Relaxed structures: Cmcm InPO4(001) on P63/mmc MoSe2(0001)

4 cells of InPO4(001) on 9 of MoSe2(0001), with [310] along [5-4-10]; the film is strained by +4.7% and −3.7% in the plane and −0.4% along its normal. The learned potential PET-MAD placed the film on the substrate, for up to three pairs of terminations. DFT then relaxed up to 6 Å on each side of the interface, with the rest of the substrate held and the rest of the film rigid, and the same atoms of each slab alone.

The interface (24 In, 36 Mo, 96 O, 24 P and 72 Se atoms), relaxed in r2SCAN+rVV10:
252
Lattice="-1.655 8.5995 0 -9.9299 0 0 0 0 60.48" pbc="T T F"
Se -8.27 0.955 7.533
Se -4.96 0.955 7.533
Se -1.65 0.955 7.533
Se -9.925 3.822 7.533
Se -6.615 3.822 7.533
Se -3.305 3.822 7.533
Se -8.27 6.688 7.533
Se -4.96 6.688 7.533
Se -1.65 6.688 7.533
Mo -9.927 1.91 9.188
Mo -6.617 1.91 9.188
Mo -3.307 1.91 9.188
Mo -8.272 4.777 9.188
Mo -4.962 4.777 9.188
Mo -1.652 4.777 9.188
Mo -9.927 7.643 9.188
Mo -6.617 7.643 9.188
Mo -3.307 7.643 9.188
Se -8.273 0.954 10.837
Se -4.963 0.954 10.837
Se -1.653 0.954 10.837
Se -9.928 3.82 10.837
Se -6.617 3.82 10.837
Se -3.308 3.82 10.837
Se -8.273 6.687 10.837
Se -4.963 6.687 10.837
Se -1.653 6.687 10.837
Se -9.93 1.911 14.122
Se -6.62 1.911 14.122
Se -3.31 1.911 14.122
Se -8.275 4.777 14.122
Se -4.965 4.777 14.122
Se -1.655 4.777 14.122
Se -9.93 7.644 14.122
Se -6.62 7.644 14.122
Se -3.31 7.644 14.122
Mo -8.275 0.956 15.781
Mo -4.965 0.956 15.781
Mo -1.655 0.956 15.781
Mo -9.93 3.822 15.781
Mo -6.62 3.822 15.781
Mo -3.31 3.822 15.781
Mo -8.275 6.689 15.781
Mo -4.965 6.689 15.781
Mo -1.655 6.689 15.781
Se -9.93 1.911 17.44
Se -6.62 1.911 17.44
Se -3.31 1.911 17.44
Se -8.275 4.777 17.44
Se -4.965 4.777 17.44
Se -1.655 4.777 17.44
Se -9.93 7.644 17.44
Se -6.62 7.644 17.44
Se -3.31 7.644 17.44
Se -8.275 0.956 20.684
Se -4.965 0.956 20.684
Se -1.655 0.956 20.684
Se -9.93 3.822 20.684
Se -6.62 3.822 20.684
Se -3.31 3.822 20.684
Se -8.275 6.689 20.684
Se -4.965 6.689 20.684
Se -1.655 6.689 20.684
Mo -9.93 1.911 22.344
Mo -6.62 1.911 22.344
Mo -3.31 1.911 22.344
Mo -8.275 4.777 22.344
Mo -4.965 4.777 22.344
Mo -1.655 4.777 22.344
Mo -9.93 7.644 22.344
Mo -6.62 7.644 22.344
Mo -3.31 7.644 22.344
Se -8.275 0.956 24.003
Se -4.965 0.956 24.003
Se -1.655 0.956 24.003
Se -9.93 3.822 24.003
Se -6.62 3.822 24.003
Se -3.31 3.822 24.003
Se -8.275 6.689 24.003
Se -4.965 6.689 24.003
Se -1.655 6.689 24.003
Se -3.304 1.918 27.242
Se -6.626 7.648 27.249
Se -9.945 1.941 27.281
Se -6.636 1.939 27.251
Se -8.29 4.79 27.305
Se -4.98 4.793 27.26
Se -1.651 4.796 27.29
Se -9.94 7.68 27.263
Se -3.319 7.67 27.277
Mo -8.283 0.988 28.926
Mo -4.971 0.969 28.884
Mo -1.667 0.98 28.939
Mo -6.608 3.825 28.934
Mo -3.339 3.814 28.903
Mo -8.285 6.739 28.924
Mo -4.976 6.703 28.927
Mo -1.661 6.736 28.929
Mo -9.941 3.817 28.962
Se -1.71 4.805 30.53
Se -9.938 1.911 30.622
Se -6.6 1.904 30.575
Se -3.348 1.909 30.573
Se -8.261 4.826 30.57
Se -4.951 4.782 30.579
Se -9.934 7.699 30.588
Se -6.623 7.694 30.572
Se -3.327 7.665 30.601
O -2.396 2.872 33.145
O -5.826 6.266 33.133
O -7.482 2.859 33.199
In -7.445 4.971 33.225
In -2.39 4.989 33.213
O -10.698 6.278 33.154
O -4.947 8.336 34.303
O -5.456 1.861 34.438
O -3.678 6.101 34.418
P -5.103 6.834 34.404
O -9.891 8.361 34.362
O -0.454 1.874 34.479
O -8.616 6.138 34.502
P -10.04 6.86 34.453
P -6.752 2.622 34.592
P -1.757 2.625 34.578
O -6.474 4.146 34.937
O -1.507 4.148 34.953
O -2.693 2.128 35.646
O -7.63 2.136 35.714
O -10.811 6.562 35.728
O -5.818 6.553 35.716
In -9.206 0.882 36.003
In -4.251 0.865 35.958
In -7.43 5.379 36.383
In -2.485 5.379 36.381
O -9.195 4.311 36.636
O -4.236 4.306 36.633
O -7.608 8.507 36.595
O -2.65 8.516 36.596
O -4.864 2.237 37.847
O -8.074 0.052 37.894
O -3.114 0.055 37.891
O -9.832 2.24 37.851
P -9.857 3.798 37.902
P -4.892 3.792 37.904
O -1.417 4.33 37.947
O -3.269 6.569 37.949
P -8.258 8.145 37.92
P -3.299 8.148 37.92
O -6.38 4.326 37.951
O -8.229 6.566 37.95
O -9.21 4.24 39.202
O -4.245 4.24 39.202
O -7.555 8.54 39.202
O -2.59 8.54 39.202
In -9.156 1.045 39.599
In -4.191 1.045 39.599
In -7.501 5.344 39.599
In -2.536 5.344 39.599
O -7.449 2.152 39.998
O -2.484 2.152 39.998
O -10.759 6.452 39.998
O -5.794 6.452 39.998
O -10.25 2.06 41.289
O -5.285 2.06 41.289
P -6.769 2.567 41.288
P -1.804 2.567 41.288
O -6.811 4.134 41.289
O -1.846 4.134 41.289
O -8.595 6.36 41.289
O -3.63 6.36 41.289
P -10.079 6.866 41.288
P -5.114 6.866 41.288
O -10.121 8.434 41.289
O -5.156 8.434 41.289
O -7.449 2.15 42.577
O -2.484 2.15 42.577
O -10.759 6.45 42.577
O -5.794 6.45 42.577
In -9.157 1.046 42.979
In -4.192 1.046 42.979
In -7.502 5.345 42.979
In -2.537 5.345 42.979
O -9.209 4.241 43.382
O -4.244 4.241 43.382
O -7.554 8.541 43.382
O -2.589 8.541 43.382
O -8.062 0.03 44.668
O -3.097 0.03 44.668
O -9.846 2.256 44.669
O -4.881 2.256 44.669
P -9.888 3.824 44.671
P -4.923 3.824 44.671
O -6.407 4.33 44.668
O -1.442 4.33 44.668
O -8.191 6.555 44.669
O -3.226 6.555 44.669
P -8.233 8.123 44.671
P -3.268 8.123 44.671
O -9.21 4.24 45.96
O -4.245 4.24 45.96
O -7.555 8.54 45.96
O -2.59 8.54 45.96
In -9.156 1.045 46.357
In -4.191 1.045 46.357
In -7.501 5.344 46.357
In -2.536 5.344 46.357
O -7.449 2.152 46.757
O -2.484 2.152 46.757
O -10.759 6.452 46.757
O -5.794 6.452 46.757
O -10.278 2.072 48
O -5.313 2.072 48
P -10.059 6.843 48.045
P -5.094 6.843 48.045
O -10.108 8.422 48.022
O -5.144 8.422 48.022
P -6.801 2.606 48.052
P -1.836 2.606 48.052
O -6.838 4.157 48.113
O -1.874 4.157 48.113
O -8.586 6.346 48.078
O -3.621 6.346 48.078
O -7.455 2.075 49.316
O -2.49 2.075 49.316
O -10.703 6.459 49.365
O -5.738 6.459 49.365
In -9.227 1.048 49.573
In -4.262 1.048 49.573
In -7.447 5.552 50.037
In -2.482 5.552 50.037
O -7.436 8.431 50.346
O -2.471 8.431 50.346
O -8.955 4.245 50.38
O -3.99 4.245 50.38
O -10.238 2.275 50.989
O -5.273 2.275 50.989
P -9.923 3.769 51.432
P -4.958 3.769 51.432
O -7.993 0.319 51.523
O -3.028 0.319 51.523
O -6.226 4.567 51.545
O -1.261 4.567 51.545
P -8.251 8.152 51.606
P -3.286 8.152 51.606
O -8.45 6.658 51.656
O -3.485 6.658 51.656
In -9.336 1.394 52.676
In -4.371 1.394 52.676
O -5.933 0.103 52.924
O -0.968 0.103 52.924
O -9.281 3.447 52.864
O -4.316 3.447 52.864

The strained slab of Cmcm InPO4(001) alone (24 In, 96 O and 24 P atoms), relaxed in r2SCAN+rVV10:
144
Lattice="-1.655 8.5995 0 -9.9299 0 0 0 0 33.6" pbc="T T F"
O -7.367 2.947 6.923
O -2.402 2.947 6.923
O -10.719 6.3 6.876
O -5.754 6.3 6.876
In -7.313 5.006 7.082
In -2.348 5.006 7.082
O -9.866 8.347 8.137
O -4.901 8.347 8.137
P -10.049 6.851 8.19
P -5.084 6.851 8.19
O -5.465 1.833 8.256
O -0.499 1.833 8.255
O -8.643 6.094 8.253
O -3.678 6.094 8.253
P -6.734 2.63 8.358
P -1.769 2.63 8.358
O -6.429 4.13 8.789
O -1.464 4.13 8.789
O -7.704 2.162 9.41
O -2.739 2.162 9.41
O -10.844 6.561 9.457
O -5.879 6.561 9.458
In -9.21 0.852 9.759
In -4.245 0.852 9.759
In -7.43 5.362 10.207
In -2.465 5.362 10.207
O -7.611 8.535 10.416
O -2.646 8.535 10.416
O -9.202 4.332 10.462
O -4.237 4.332 10.462
O -8.073 0.053 11.708
O -3.108 0.053 11.708
O -9.817 2.247 11.667
O -4.852 2.247 11.667
P -9.852 3.8 11.726
P -4.887 3.799 11.727
P -8.254 8.157 11.739
P -3.289 8.157 11.739
O -6.379 4.327 11.777
O -1.414 4.327 11.777
O -8.21 6.577 11.763
O -3.245 6.577 11.763
O -9.206 4.251 13.023
O -4.241 4.251 13.023
O -7.551 8.55 13.023
O -2.586 8.55 13.023
In -9.152 1.055 13.421
In -4.187 1.055 13.421
In -7.497 5.355 13.421
In -2.533 5.355 13.421
O -7.445 2.162 13.82
O -2.481 2.162 13.82
O -10.755 6.462 13.82
O -5.79 6.462 13.82
O -10.247 2.07 15.11
O -5.282 2.07 15.11
P -6.765 2.577 15.11
P -1.8 2.577 15.11
O -6.807 4.144 15.111
O -1.842 4.144 15.111
O -8.592 6.37 15.11
O -3.627 6.37 15.11
P -10.075 6.876 15.11
P -5.11 6.876 15.11
O -10.117 8.444 15.111
O -5.152 8.444 15.111
O -7.445 2.16 16.398
O -2.48 2.16 16.398
O -10.755 6.46 16.398
O -5.79 6.46 16.398
In -9.153 1.056 16.801
In -4.189 1.056 16.801
In -7.499 5.356 16.801
In -2.534 5.356 16.801
O -9.206 4.251 17.203
O -4.241 4.251 17.203
O -7.551 8.551 17.203
O -2.586 8.551 17.203
O -8.059 0.04 18.49
O -3.094 0.04 18.49
O -9.842 2.266 18.491
O -4.877 2.266 18.491
P -9.885 3.834 18.492
P -4.92 3.834 18.492
O -6.404 4.34 18.49
O -1.439 4.34 18.49
O -8.187 6.565 18.491
O -3.222 6.565 18.491
P -8.23 8.133 18.492
P -3.265 8.133 18.492
O -9.206 4.251 19.782
O -4.241 4.251 19.782
O -7.551 8.55 19.782
O -2.586 8.55 19.782
In -9.152 1.055 20.179
In -4.187 1.055 20.179
In -7.497 5.355 20.179
In -2.533 5.355 20.179
O -7.445 2.162 20.579
O -2.481 2.162 20.579
O -10.755 6.462 20.579
O -5.79 6.462 20.579
O -10.274 2.082 21.822
O -5.309 2.082 21.822
O -10.105 8.432 21.843
O -5.14 8.432 21.843
P -6.798 2.616 21.874
P -1.833 2.616 21.874
O -6.835 4.167 21.935
O -1.87 4.167 21.935
O -8.583 6.356 21.899
O -3.618 6.356 21.899
P -10.055 6.853 21.866
P -5.09 6.853 21.866
O -7.451 2.085 23.138
O -2.486 2.085 23.138
O -10.699 6.469 23.187
O -5.734 6.469 23.187
In -9.223 1.059 23.394
In -4.258 1.059 23.394
In -7.444 5.562 23.858
In -2.479 5.562 23.858
O -8.952 4.255 24.202
O -3.987 4.255 24.202
O -7.433 8.441 24.168
O -2.468 8.441 24.168
O -10.235 2.285 24.811
O -5.27 2.285 24.811
O -7.99 0.329 25.345
O -3.025 0.329 25.345
P -9.92 3.779 25.254
P -4.955 3.779 25.254
O -6.223 4.577 25.366
O -1.258 4.577 25.366
P -8.248 8.162 25.427
P -3.283 8.162 25.427
O -8.447 6.668 25.478
O -3.482 6.668 25.478
In -9.333 1.405 26.498
In -4.368 1.405 26.498
O -5.93 0.114 26.746
O -0.965 0.114 26.746
O -9.278 3.457 26.686
O -4.313 3.457 26.686
